Relaxed structures: Fm-3m MgSe(100) on Pbam PbZrO3(001)

9 cells of MgSe(100) on 2 of PbZrO3(001), with [01-1] along [100]; the film is strained by +2.1% and +1.7% in the plane and −0.8% along its normal. The learned potential PET-MAD placed the film on the substrate, for up to three pairs of terminations. DFT then relaxed up to 6 Å on each side of the interface, with the rest of the substrate held and the rest of the film rigid, and the same atoms of each slab alone.

The interface (63 Mg, 144 O, 48 Pb, 63 Se and 48 Zr atoms), relaxed in r2SCAN+rVV10:
366
Lattice="11.761 0 0 0 11.8044 0 0 0 56" pbc="T T F"
Pb 0.816 1.592 7.099
Pb 6.697 1.592 7.099
Pb 3.759 4.315 7.098
Pb 9.639 4.315 7.098
Pb 1.85 7.668 7.441
Pb 7.73 7.668 7.441
O 4.185 7.847 7.402
O 10.065 7.847 7.402
O 1.24 9.854 7.402
O 7.12 9.854 7.402
Pb 4.792 10.034 7.435
Pb 10.672 10.034 7.435
O 4.606 2.264 7.565
O 10.486 2.264 7.565
O 1.671 3.641 7.564
O 7.551 3.641 7.564
O 0.28 0.316 8.992
O 6.161 0.316 8.992
O 3.228 5.578 8.997
O 9.108 5.578 8.997
O 0.258 6.092 9.233
O 6.138 6.092 9.233
O 3.192 11.617 9.23
O 9.073 11.617 9.23
Zr 4.489 7.271 9.368
Zr 10.369 7.271 9.368
Zr 1.544 10.436 9.367
Zr 7.425 10.436 9.367
Zr 4.364 1.495 9.502
Zr 10.244 1.495 9.502
Zr 1.427 4.406 9.501
Zr 7.307 4.406 9.501
O 2.529 8.52 9.507
O 8.41 8.52 9.507
O 5.467 9.186 9.506
O 11.347 9.186 9.506
O 2.973 2.888 10.008
O 8.853 2.888 10.008
O 0.034 3.013 10.006
O 5.915 3.013 10.006
O 4.12 7.146 11.432
O 10.001 7.146 11.432
O 1.182 10.557 11.431
O 7.062 10.557 11.431
O 4.71 1.018 11.511
O 10.591 1.018 11.511
Pb 1.242 1.543 11.489
Pb 7.123 1.543 11.489
Pb 4.179 4.365 11.489
Pb 10.06 4.365 11.489
O 1.774 4.884 11.512
O 7.654 4.884 11.512
Pb 1.685 7.46 11.5
Pb 7.566 7.46 11.5
Pb 4.629 10.252 11.502
Pb 10.509 10.252 11.502
O 0.182 2.816 13.273
O 6.062 2.816 13.273
O 3.122 3.086 13.273
O 9.002 3.086 13.273
O 2.759 8.718 13.273
O 8.639 8.718 13.273
O 5.699 8.989 13.273
O 11.579 8.989 13.273
Zr 4.36 1.469 13.538
Zr 10.241 1.469 13.538
Zr 1.42 4.433 13.538
Zr 7.301 4.433 13.538
Zr 4.46 7.371 13.538
Zr 10.341 7.371 13.538
Zr 1.52 10.335 13.538
Zr 7.401 10.335 13.538
O 2.94 0 13.719
O 8.821 0 13.719
O 0 5.902 13.719
O 5.88 5.902 13.719
O 0 0 13.926
O 5.88 0 13.926
O 2.94 5.902 13.926
O 8.821 5.902 13.926
Pb 1.189 1.45 15.584
Pb 7.069 1.45 15.584
O 4.562 1.858 15.584
O 10.443 1.858 15.584
O 1.622 4.045 15.584
O 7.502 4.045 15.584
Pb 4.129 4.452 15.584
Pb 10.009 4.452 15.584
Pb 1.752 7.352 15.584
Pb 7.632 7.352 15.584
O 4.259 7.76 15.584
O 10.139 7.76 15.584
O 1.319 9.947 15.584
O 7.199 9.947 15.584
Pb 4.692 10.354 15.584
Pb 10.572 10.354 15.584
O 0 0 17.241
O 5.88 0 17.241
O 2.94 5.902 17.241
O 8.821 5.902 17.241
O 2.94 0 17.448
O 8.821 0 17.448
O 0 5.902 17.448
O 5.88 5.902 17.448
Zr 4.36 1.469 17.629
Zr 10.241 1.469 17.629
Zr 1.42 4.433 17.629
Zr 7.301 4.433 17.629
Zr 4.46 7.371 17.629
Zr 10.341 7.371 17.629
Zr 1.52 10.335 17.629
Zr 7.401 10.335 17.629
O 0.182 2.816 17.894
O 6.062 2.816 17.894
O 3.122 3.086 17.894
O 9.002 3.086 17.894
O 2.759 8.718 17.894
O 8.639 8.718 17.894
O 5.699 8.989 17.894
O 11.579 8.989 17.894
O 4.705 1.11 19.68
O 10.585 1.11 19.68
Pb 1.231 1.52 19.68
Pb 7.112 1.52 19.68
Pb 4.172 4.382 19.68
Pb 10.052 4.382 19.68
O 1.764 4.792 19.68
O 7.645 4.792 19.68
O 4.116 7.013 19.68
O 9.997 7.013 19.68
Pb 1.709 7.422 19.68
Pb 7.589 7.422 19.68
Pb 4.649 10.284 19.68
Pb 10.53 10.284 19.68
O 1.176 10.694 19.68
O 7.056 10.694 19.68
O 0.182 2.816 21.466
O 6.062 2.816 21.466
O 3.122 3.086 21.466
O 9.002 3.086 21.466
O 2.759 8.718 21.466
O 8.639 8.718 21.466
O 5.699 8.989 21.466
O 11.579 8.989 21.466
Zr 4.36 1.469 21.731
Zr 10.241 1.469 21.731
Zr 1.42 4.433 21.731
Zr 7.301 4.433 21.731
Zr 4.46 7.371 21.731
Zr 10.341 7.371 21.731
Zr 1.52 10.335 21.731
Zr 7.401 10.335 21.731
O 2.94 0 21.912
O 8.821 0 21.912
O 0 5.902 21.912
O 5.88 5.902 21.912
O 0 0 22.119
O 5.88 0 22.119
O 2.94 5.902 22.119
O 8.821 5.902 22.119
Pb 1.189 1.45 23.777
Pb 7.069 1.45 23.777
O 4.562 1.858 23.777
O 10.443 1.858 23.777
O 1.622 4.045 23.777
O 7.502 4.045 23.777
Pb 4.129 4.452 23.777
Pb 10.009 4.452 23.777
Pb 1.752 7.352 23.777
Pb 7.632 7.352 23.777
O 4.259 7.76 23.777
O 10.139 7.76 23.777
O 1.319 9.947 23.777
O 7.199 9.947 23.777
Pb 4.692 10.354 23.777
Pb 10.572 10.354 23.777
O 0 0 25.434
O 5.88 0 25.434
O 2.94 5.902 25.434
O 8.821 5.902 25.434
O 5.868 5.953 25.624
O 2.978 11.731 25.618
O 8.784 11.771 25.574
O 11.727 5.92 25.708
Zr 4.357 1.443 25.818
Zr 10.188 1.462 25.785
Zr 1.401 4.452 25.792
Zr 7.289 4.463 25.821
Zr 4.4 7.375 25.835
Zr 10.308 7.41 25.829
Zr 1.478 10.298 25.824
Zr 7.368 10.34 25.81
O 2.786 8.718 25.993
O 8.554 8.682 26.047
O 5.613 9.047 26.011
O 0.122 2.868 26.057
O 3.046 3.006 26.124
O 8.855 3.018 26.079
O 5.931 2.912 26.186
O 11.65 8.909 26.159
O 10.401 1.143 27.752
Pb 1.317 1.529 27.772
Pb 4.331 4.3 27.811
Pb 10.141 4.421 27.842
O 1.868 4.961 27.751
Pb 4.453 10.178 27.754
O 4.503 0.898 27.885
O 7.481 4.966 27.885
O 9.859 7.112 27.893
Pb 7.526 7.594 27.933
Pb 7.271 1.569 27.953
Pb 1.432 7.564 28.032
O 1.721 10.399 27.955
O 6.979 10.427 27.981
O 4.277 7.324 28.135
Pb 10.264 10.317 28.281
O 0.033 2.977 29.112
O 2.945 2.946 29.211
O 5.894 2.941 29.348
O 8.812 2.909 29.267
O 0.029 5.939 29.414
Zr 1.444 4.454 29.588
O 11.663 8.856 29.572
Zr 10.311 1.542 29.695
O 8.767 8.861 29.748
O 11.654 11.745 29.717
O 8.829 0.028 29.769
Zr 4.326 1.483 29.792
Zr 7.351 4.416 29.809
Zr 10.296 7.251 29.879
Zr 1.451 10.43 29.909
Zr 7.309 10.459 29.966
Zr 4.391 7.313 30.129
O 9.125 5.539 30.31
O 5.939 0.248 30.438
O 2.691 0.265 30.372
O 2.72 8.748 30.435
O 2.808 5.666 30.509
O 5.878 5.726 30.462
O 5.823 8.831 30.474
Se 11.553 2.697 32.172
Mg 9.705 4.961 32.271
Mg 2.276 0.793 32.375
Mg 6.088 0.818 32.449
Se 3.992 2.856 32.401
Se 7.716 3.138 32.398
Mg 2.548 5.202 32.478
Mg 6.038 5.218 32.526
Se 0.03 6.857 32.472
Mg 2.322 8.767 32.497
Mg 6.058 8.903 32.561
Se 0.302 10.606 32.638
Se 8.125 10.81 32.707
Se 8.025 7.088 32.766
Mg 10.2 0.631 32.949
Se 4.222 7.04 32.934
Mg 9.987 8.827 32.945
Se 4.16 10.751 32.859
Se 2.077 4.858 35.144
Mg 4.067 2.89 35.216
Se 2.06 1.009 35.262
Se 6.074 1.038 35.284
Mg 0.125 2.955 35.275
Mg 7.933 3.028 35.255
Se 5.98 4.912 35.314
Se 9.946 4.874 35.257
Mg 0.127 6.826 35.259
Se 9.93 1.005 35.391
Mg 7.995 6.887 35.359
Se 2.111 8.752 35.356
Se 6.09 8.873 35.426
Mg 0.322 10.739 35.391
Mg 4.1 10.799 35.386
Mg 7.928 10.819 35.407
Mg 4.127 6.931 35.494
Se 10.026 8.904 35.458
Mg 2.122 0.977 38.046
Mg 6.042 0.977 38.046
Mg 9.962 0.977 38.046
Se 0.162 2.944 38.046
Se 4.082 2.944 38.046
Se 8.002 2.944 38.046
Mg 2.122 4.912 38.046
Mg 6.042 4.912 38.046
Mg 9.962 4.912 38.046
Se 0.162 6.879 38.046
Se 4.082 6.879 38.046
Se 8.002 6.879 38.046
Mg 2.122 8.847 38.046
Mg 6.042 8.847 38.046
Mg 9.962 8.847 38.046
Se 0.162 10.814 38.046
Se 4.082 10.814 38.046
Se 8.002 10.814 38.046
Se 2.122 0.977 40.748
Se 6.042 0.977 40.748
Se 9.962 0.977 40.748
Mg 0.162 2.944 40.748
Mg 4.082 2.944 40.748
Mg 8.002 2.944 40.748
Se 2.122 4.912 40.748
Se 6.042 4.912 40.748
Se 9.962 4.912 40.748
Mg 0.162 6.879 40.748
Mg 4.082 6.879 40.748
Mg 8.002 6.879 40.748
Se 2.122 8.847 40.748
Se 6.042 8.847 40.748
Se 9.962 8.847 40.748
Mg 0.162 10.814 40.748
Mg 4.082 10.814 40.748
Mg 8.002 10.814 40.748
Mg 2.122 0.977 43.451
Mg 6.042 0.977 43.451
Mg 9.962 0.977 43.451
Se 0.162 2.944 43.451
Se 4.082 2.944 43.451
Se 8.002 2.944 43.451
Mg 2.122 4.912 43.451
Mg 6.042 4.912 43.451
Mg 9.962 4.912 43.451
Se 0.162 6.879 43.451
Se 4.082 6.879 43.451
Se 8.002 6.879 43.451
Mg 2.122 8.847 43.451
Mg 6.042 8.847 43.451
Mg 9.962 8.847 43.451
Se 0.162 10.814 43.451
Se 4.082 10.814 43.451
Se 8.002 10.814 43.451
Se 2.121 0.974 46.114
Se 6.042 0.974 46.114
Se 9.962 0.974 46.114
Se 2.121 4.908 46.114
Se 6.042 4.908 46.114
Se 9.962 4.908 46.114
Se 2.121 8.843 46.114
Se 6.042 8.843 46.114
Se 9.962 8.843 46.114
Mg 0.167 2.947 46.21
Mg 4.087 2.947 46.21
Mg 8.007 2.947 46.21
Mg 0.167 6.882 46.21
Mg 4.087 6.882 46.21
Mg 8.007 6.882 46.21
Mg 0.167 10.816 46.21
Mg 4.087 10.816 46.21
Mg 8.007 10.816 46.21
Mg 2.124 0.976 48.721
Mg 6.044 0.976 48.721
Mg 9.965 0.976 48.721
Mg 2.124 4.911 48.721
Mg 6.044 4.911 48.721
Mg 9.965 4.911 48.721
Mg 2.124 8.846 48.721
Mg 6.044 8.846 48.721
Mg 9.965 8.846 48.721
Se 0.164 2.938 48.925
Se 4.084 2.938 48.925
Se 8.004 2.938 48.925
Se 0.164 6.873 48.925
Se 4.084 6.873 48.925
Se 8.004 6.873 48.925
Se 0.164 10.808 48.925
Se 4.084 10.808 48.925
Se 8.004 10.808 48.925

The strained slab of Fm-3m MgSe(100) alone (63 Mg and 63 Se atoms), relaxed in r2SCAN+rVV10:
126
Lattice="11.761 0 0 0 11.8044 0 0 0 30.24" pbc="T T F"
Se 0.159 2.945 6.927
Se 4.079 2.945 6.927
Se 8 2.945 6.927
Se 0.159 6.88 6.927
Se 4.079 6.88 6.927
Se 8 6.88 6.927
Se 0.159 10.815 6.927
Se 4.079 10.815 6.927
Se 8 10.815 6.927
Mg 2.119 0.979 7.15
Mg 6.039 0.979 7.15
Mg 9.959 0.979 7.15
Mg 2.119 4.914 7.15
Mg 6.039 4.914 7.15
Mg 9.959 4.914 7.15
Mg 2.119 8.848 7.15
Mg 6.039 8.848 7.15
Mg 9.959 8.848 7.15
Se 2.12 0.979 9.745
Se 6.04 0.979 9.745
Se 9.96 0.979 9.745
Mg 0.16 2.946 9.657
Mg 4.08 2.946 9.657
Mg 8.001 2.946 9.657
Se 2.12 4.913 9.745
Se 6.04 4.913 9.745
Se 9.96 4.913 9.745
Mg 0.16 6.881 9.657
Mg 4.08 6.881 9.657
Mg 8.001 6.881 9.657
Se 2.12 8.848 9.745
Se 6.04 8.848 9.745
Se 9.96 8.848 9.745
Mg 0.16 10.816 9.657
Mg 4.08 10.816 9.657
Mg 8.001 10.816 9.657
Mg 2.12 0.98 12.417
Mg 6.041 0.98 12.417
Mg 9.961 0.98 12.417
Se 0.16 2.948 12.417
Se 4.081 2.948 12.417
Se 8.001 2.948 12.417
Mg 2.12 4.915 12.417
Mg 6.041 4.915 12.417
Mg 9.961 4.915 12.417
Se 0.16 6.883 12.417
Se 4.081 6.883 12.417
Se 8.001 6.883 12.417
Mg 2.12 8.85 12.417
Mg 6.041 8.85 12.417
Mg 9.961 8.85 12.417
Se 0.16 10.817 12.417
Se 4.081 10.817 12.417
Se 8.001 10.817 12.417
Se 2.12 0.98 15.12
Se 6.041 0.98 15.12
Se 9.961 0.98 15.12
Mg 0.16 2.948 15.12
Mg 4.081 2.948 15.12
Mg 8.001 2.948 15.12
Se 2.12 4.915 15.12
Se 6.041 4.915 15.12
Se 9.961 4.915 15.12
Mg 0.16 6.883 15.12
Mg 4.081 6.883 15.12
Mg 8.001 6.883 15.12
Se 2.12 8.85 15.12
Se 6.041 8.85 15.12
Se 9.961 8.85 15.12
Mg 0.16 10.817 15.12
Mg 4.081 10.817 15.12
Mg 8.001 10.817 15.12
Mg 2.12 0.98 17.822
Mg 6.041 0.98 17.822
Mg 9.961 0.98 17.822
Se 0.16 2.948 17.822
Se 4.081 2.948 17.822
Se 8.001 2.948 17.822
Mg 2.12 4.915 17.822
Mg 6.041 4.915 17.822
Mg 9.961 4.915 17.822
Se 0.16 6.883 17.822
Se 4.081 6.883 17.822
Se 8.001 6.883 17.822
Mg 2.12 8.85 17.822
Mg 6.041 8.85 17.822
Mg 9.961 8.85 17.822
Se 0.16 10.817 17.822
Se 4.081 10.817 17.822
Se 8.001 10.817 17.822
Se 2.12 0.977 20.486
Se 6.04 0.977 20.486
Se 9.961 0.977 20.486
Se 2.12 4.912 20.486
Se 6.04 4.912 20.486
Se 9.961 4.912 20.486
Se 2.12 8.847 20.486
Se 6.04 8.847 20.486
Se 9.961 8.847 20.486
Mg 0.165 2.95 20.582
Mg 4.086 2.95 20.582
Mg 8.006 2.95 20.582
Mg 0.165 6.885 20.582
Mg 4.086 6.885 20.582
Mg 8.006 6.885 20.582
Mg 0.165 10.82 20.582
Mg 4.086 10.82 20.582
Mg 8.006 10.82 20.582
Mg 2.123 0.98 23.093
Mg 6.043 0.98 23.093
Mg 9.963 0.98 23.093
Mg 2.123 4.914 23.093
Mg 6.043 4.914 23.093
Mg 9.963 4.914 23.093
Mg 2.123 8.849 23.093
Mg 6.043 8.849 23.093
Mg 9.963 8.849 23.093
Se 0.162 2.942 23.296
Se 4.082 2.942 23.296
Se 8.003 2.942 23.296
Se 0.162 6.877 23.296
Se 4.082 6.877 23.296
Se 8.003 6.877 23.296
Se 0.162 10.812 23.296
Se 4.082 10.812 23.296
Se 8.003 10.812 23.296

The interface (63 Mg, 144 O, 48 Pb, 63 Se and 48 Zr atoms), relaxed in r2SCAN+rVV10:
366
Lattice="11.761 0 0 0 11.8044 0 0 0 56" pbc="T T F"
Pb 1.123 1.361 7.211
Pb 7.004 1.361 7.211
Pb 4.069 4.543 7.219
Pb 9.95 4.543 7.219
Pb 1.805 7.257 7.226
Pb 7.685 7.257 7.226
Pb 4.75 10.448 7.226
Pb 10.63 10.448 7.226
O 4.814 0.945 7.35
O 10.695 0.945 7.35
O 1.878 4.953 7.35
O 7.758 4.953 7.35
O 3.997 6.843 7.352
O 9.878 6.843 7.352
O 1.06 10.867 7.351
O 6.94 10.867 7.351
O 0.334 2.697 9.031
O 6.214 2.697 9.031
O 3.272 3.201 9.03
O 9.153 3.201 9.03
O 2.614 8.608 9.031
O 8.494 8.608 9.031
O 5.556 9.095 9.026
O 11.436 9.095 9.026
Zr 4.384 1.483 9.316
Zr 10.265 1.483 9.316
Zr 1.443 4.419 9.317
Zr 7.323 4.419 9.317
Zr 4.435 7.383 9.316
Zr 10.315 7.383 9.316
Zr 1.496 10.324 9.316
Zr 7.376 10.324 9.316
O 5.875 5.896 9.384
O 11.756 5.896 9.384
O 2.944 11.802 9.387
O 8.825 11.802 9.387
O 2.935 5.903 9.854
O 8.816 5.903 9.854
O 5.878 11.8 9.856
O 11.758 11.8 9.856
Pb 1.174 1.439 11.391
Pb 7.054 1.439 11.391
O 4.551 1.85 11.379
O 10.432 1.85 11.379
O 1.608 4.05 11.379
O 7.488 4.05 11.379
Pb 4.113 4.468 11.392
Pb 9.993 4.468 11.392
Pb 1.763 7.347 11.393
Pb 7.644 7.347 11.393
O 4.275 7.749 11.378
O 10.155 7.749 11.378
O 1.337 9.956 11.379
O 7.217 9.956 11.379
Pb 4.701 10.369 11.393
Pb 10.581 10.369 11.393
O 0 0 13.043
O 5.88 0 13.043
O 2.94 5.902 13.043
O 8.821 5.902 13.043
O 2.94 0 13.25
O 8.821 0 13.25
O 0 5.902 13.25
O 5.88 5.902 13.25
Zr 4.36 1.469 13.43
Zr 10.241 1.469 13.43
Zr 1.42 4.433 13.43
Zr 7.301 4.433 13.43
Zr 4.46 7.371 13.43
Zr 10.341 7.371 13.43
Zr 1.52 10.335 13.43
Zr 7.401 10.335 13.43
O 0.182 2.816 13.696
O 6.062 2.816 13.696
O 3.122 3.086 13.696
O 9.002 3.086 13.696
O 2.759 8.718 13.696
O 8.639 8.718 13.696
O 5.699 8.989 13.696
O 11.579 8.989 13.696
O 4.705 1.11 15.482
O 10.585 1.11 15.482
Pb 1.231 1.52 15.482
Pb 7.112 1.52 15.482
Pb 4.172 4.382 15.482
Pb 10.052 4.382 15.482
O 1.764 4.792 15.482
O 7.645 4.792 15.482
O 4.116 7.013 15.482
O 9.997 7.013 15.482
Pb 1.709 7.422 15.482
Pb 7.589 7.422 15.482
Pb 4.649 10.284 15.482
Pb 10.53 10.284 15.482
O 1.176 10.694 15.482
O 7.056 10.694 15.482
O 0.182 2.816 17.268
O 6.062 2.816 17.268
O 3.122 3.086 17.268
O 9.002 3.086 17.268
O 2.759 8.718 17.268
O 8.639 8.718 17.268
O 5.699 8.989 17.268
O 11.579 8.989 17.268
Zr 4.36 1.469 17.533
Zr 10.241 1.469 17.533
Zr 1.42 4.433 17.533
Zr 7.301 4.433 17.533
Zr 4.46 7.371 17.533
Zr 10.341 7.371 17.533
Zr 1.52 10.335 17.533
Zr 7.401 10.335 17.533
O 2.94 0 17.713
O 8.821 0 17.713
O 0 5.902 17.713
O 5.88 5.902 17.713
O 0 0 17.92
O 5.88 0 17.92
O 2.94 5.902 17.92
O 8.821 5.902 17.92
Pb 1.189 1.45 19.578
Pb 7.069 1.45 19.578
O 4.562 1.858 19.578
O 10.443 1.858 19.578
O 1.622 4.045 19.578
O 7.502 4.045 19.578
Pb 4.129 4.452 19.578
Pb 10.009 4.452 19.578
Pb 1.752 7.352 19.578
Pb 7.632 7.352 19.578
O 4.259 7.76 19.578
O 10.139 7.76 19.578
O 1.319 9.947 19.578
O 7.199 9.947 19.578
Pb 4.692 10.354 19.578
Pb 10.572 10.354 19.578
O 0 0 21.236
O 5.88 0 21.236
O 2.94 5.902 21.236
O 8.821 5.902 21.236
O 2.94 0 21.443
O 8.821 0 21.443
O 0 5.902 21.443
O 5.88 5.902 21.443
Zr 4.36 1.469 21.623
Zr 10.241 1.469 21.623
Zr 1.42 4.433 21.623
Zr 7.301 4.433 21.623
Zr 4.46 7.371 21.623
Zr 10.341 7.371 21.623
Zr 1.52 10.335 21.623
Zr 7.401 10.335 21.623
O 0.182 2.816 21.889
O 6.062 2.816 21.889
O 3.122 3.086 21.889
O 9.002 3.086 21.889
O 2.759 8.718 21.889
O 8.639 8.718 21.889
O 5.699 8.989 21.889
O 11.579 8.989 21.889
O 4.705 1.11 23.675
O 10.585 1.11 23.675
Pb 1.231 1.52 23.675
Pb 7.112 1.52 23.675
Pb 4.172 4.382 23.675
Pb 10.052 4.382 23.675
O 1.764 4.792 23.675
O 7.645 4.792 23.675
O 4.116 7.013 23.675
O 9.997 7.013 23.675
Pb 1.709 7.422 23.675
Pb 7.589 7.422 23.675
Pb 4.649 10.284 23.675
Pb 10.53 10.284 23.675
O 1.176 10.694 23.675
O 7.056 10.694 23.675
O 5.723 8.913 25.349
O 6.044 2.839 25.43
O 0.173 2.865 25.41
O 8.94 3.072 25.444
O 11.615 8.944 25.38
O 2.807 8.742 25.469
O 8.722 8.783 25.507
O 3.166 3.162 25.556
Zr 4.393 1.47 25.721
Zr 10.222 1.466 25.687
Zr 1.431 4.433 25.708
Zr 7.341 4.454 25.731
Zr 4.42 7.38 25.741
Zr 10.299 7.352 25.73
Zr 1.478 10.311 25.718
Zr 7.365 10.303 25.693
O 5.743 5.798 25.788
O 8.755 0.022 25.885
O 0.105 5.98 25.869
O 2.932 0.009 25.965
O 2.923 5.939 26.07
O 8.761 5.973 26.134
O 0.028 11.802 26.068
O 5.82 11.791 26.117
Pb 4.289 4.522 27.549
O 10.457 1.836 27.639
Pb 7.222 1.435 27.745
O 6.956 9.798 27.65
Pb 4.51 10.427 27.741
Pb 1.264 1.392 27.759
O 4.474 2.003 27.784
O 6.979 4.339 27.832
Pb 1.387 7.148 27.77
O 10.692 7.598 27.793
O 1.359 9.771 27.778
Pb 10.44 10.296 27.756
O 1.67 4.307 27.894
Pb 7.448 7.188 27.995
O 4.452 7.47 28.023
Pb 10.29 4.441 28.162
O 8.793 11.779 28.936
O 5.885 11.794 29.146
O 11.743 0.011 29.186
O 8.781 8.782 29.293
O 2.932 11.788 29.253
O 8.863 5.885 29.428
O 8.873 2.982 29.483
Zr 7.402 10.291 29.495
Zr 10.198 1.395 29.569
Zr 4.394 1.438 29.701
O 11.735 5.855 29.749
Zr 1.481 10.346 29.699
O 11.696 2.893 29.794
Zr 7.306 4.308 29.785
Zr 10.328 7.468 29.784
Zr 1.444 4.263 29.888
Zr 4.397 7.414 30.017
O 6.121 2.654 30.246
O 11.443 9.195 30.192
O 6.077 5.994 30.326
O 2.864 2.699 30.355
O 2.967 5.923 30.358
O 2.931 9.017 30.365
O 6.019 9.099 30.397
Se 8.996 0.217 32.037
Mg 6.546 2.131 32.241
Mg 10.874 9.769 32.158
Se 4.803 0.092 32.304
Se 8.803 7.855 32.347
Se 1.083 11.614 32.3
Mg 2.74 2.138 32.381
Mg 6.527 5.987 32.385
Mg 2.769 9.517 32.427
Mg 6.242 9.566 32.36
Se 8.554 4.094 32.474
Mg 2.767 5.838 32.451
Se 0.734 3.945 32.647
Se 4.683 3.997 32.742
Se 0.801 7.661 32.665
Mg 10.461 2.258 32.797
Mg 10.613 5.894 32.813
Se 4.604 7.701 32.817
Se 6.748 9.875 35.022
Mg 4.757 0.046 35.112
Se 6.766 1.924 35.147
Mg 8.706 7.905 35.139
Se 10.634 9.864 35.141
Mg 0.892 11.707 35.142
Se 2.753 1.899 35.182
Se 6.733 5.977 35.232
Mg 0.834 7.851 35.249
Se 2.847 9.828 35.204
Mg 8.693 11.781 35.172
Se 10.647 1.925 35.262
Mg 0.903 3.931 35.311
Mg 4.739 3.942 35.27
Mg 8.525 3.979 35.254
Se 10.563 5.832 35.338
Se 2.749 5.87 35.316
Mg 4.709 7.805 35.377
Mg 2.787 1.955 37.931
Mg 6.707 1.955 37.931
Mg 10.628 1.955 37.931
Se 0.827 3.923 37.931
Se 4.747 3.923 37.931
Se 8.668 3.923 37.931
Mg 2.787 5.89 37.931
Mg 6.707 5.89 37.931
Mg 10.628 5.89 37.931
Se 0.827 7.857 37.931
Se 4.747 7.857 37.931
Se 8.668 7.857 37.931
Mg 2.787 9.825 37.931
Mg 6.707 9.825 37.931
Mg 10.628 9.825 37.931
Se 0.827 11.792 37.931
Se 4.747 11.792 37.931
Se 8.668 11.792 37.931
Se 2.787 1.955 40.633
Se 6.707 1.955 40.633
Se 10.628 1.955 40.633
Mg 0.827 3.923 40.633
Mg 4.747 3.923 40.633
Mg 8.668 3.923 40.633
Se 2.787 5.89 40.633
Se 6.707 5.89 40.633
Se 10.628 5.89 40.633
Mg 0.827 7.857 40.633
Mg 4.747 7.857 40.633
Mg 8.668 7.857 40.633
Se 2.787 9.825 40.633
Se 6.707 9.825 40.633
Se 10.628 9.825 40.633
Mg 0.827 11.792 40.633
Mg 4.747 11.792 40.633
Mg 8.668 11.792 40.633
Mg 2.787 1.955 43.336
Mg 6.707 1.955 43.336
Mg 10.628 1.955 43.336
Se 0.827 3.923 43.336
Se 4.747 3.923 43.336
Se 8.668 3.923 43.336
Mg 2.787 5.89 43.336
Mg 6.707 5.89 43.336
Mg 10.628 5.89 43.336
Se 0.827 7.857 43.336
Se 4.747 7.857 43.336
Se 8.668 7.857 43.336
Mg 2.787 9.825 43.336
Mg 6.707 9.825 43.336
Mg 10.628 9.825 43.336
Se 0.827 11.792 43.336
Se 4.747 11.792 43.336
Se 8.668 11.792 43.336
Se 2.787 1.952 45.999
Se 6.707 1.952 45.999
Se 10.627 1.952 45.999
Se 2.787 5.886 45.999
Se 6.707 5.886 45.999
Se 10.627 5.886 45.999
Se 2.787 9.821 45.999
Se 6.707 9.821 45.999
Se 10.627 9.821 45.999
Mg 0.832 3.925 46.095
Mg 4.752 3.925 46.095
Mg 8.673 3.925 46.095
Mg 0.832 7.86 46.095
Mg 4.752 7.86 46.095
Mg 8.673 7.86 46.095
Mg 0.832 11.795 46.095
Mg 4.752 11.795 46.095
Mg 8.673 11.795 46.095
Mg 2.789 1.954 48.606
Mg 6.71 1.954 48.606
Mg 10.63 1.954 48.606
Mg 2.789 5.889 48.606
Mg 6.71 5.889 48.606
Mg 10.63 5.889 48.606
Mg 2.789 9.824 48.606
Mg 6.71 9.824 48.606
Mg 10.63 9.824 48.606
Se 0.829 3.917 48.81
Se 4.749 3.917 48.81
Se 8.669 3.917 48.81
Se 0.829 7.851 48.81
Se 4.749 7.851 48.81
Se 8.669 7.851 48.81
Se 0.829 11.786 48.81
Se 4.749 11.786 48.81
Se 8.669 11.786 48.81
